Relaxed crystal structures

Nb2CS (P63/mmc), relaxed in PBEsol:
{"group": "P6_3/mmc", "cell": {"a": 3.265, "c": 11.583}, "sites": [["Nb", "4f", "1/3", "2/3", 0.5961], ["C", "2a", 0, 0, 0], ["S", "2c", "1/3", "2/3", 0.25]]}

TiNb5C5 (Cm), relaxed in r2SCAN:
{"group": "Cm", "cell": {"a": 5.468, "b": 9.416, "c": 5.463, "beta": 109.67}, "sites": [["Ti", "2a", 0.24, 0, 0.26], ["Nb", "2a", 0.7697, 0, 0.7293], ["Nb", "4b", 0.2672, 0.3228, 0.2463], ["Nb", "4b", 0.7462, 0.3239, 0.7409], ["C", "4b", 0.0098, 0.1634, -0.0042], ["C", "2a", 0.0088, 0, 0.4915], ["C", "4b", 0.0044, 0.3344, 0.4904]]}

TiNb5C5 (Cm), relaxed in PBEsol:
{"group": "Cm", "cell": {"a": 5.427, "b": 9.343, "c": 5.423, "beta": 109.66}, "sites": [["Ti", "2a", 0.24, 0, 0.26], ["Nb", "2a", 0.7684, 0, 0.731], ["Nb", "4b", 0.2655, 0.3234, 0.2473], ["Nb", "4b", 0.7461, 0.3243, 0.7415], ["C", "4b", 0.009, 0.1633, -0.0033], ["C", "2a", 0.0081, 0, 0.4924], ["C", "4b", 0.0034, 0.3347, 0.4913]]}
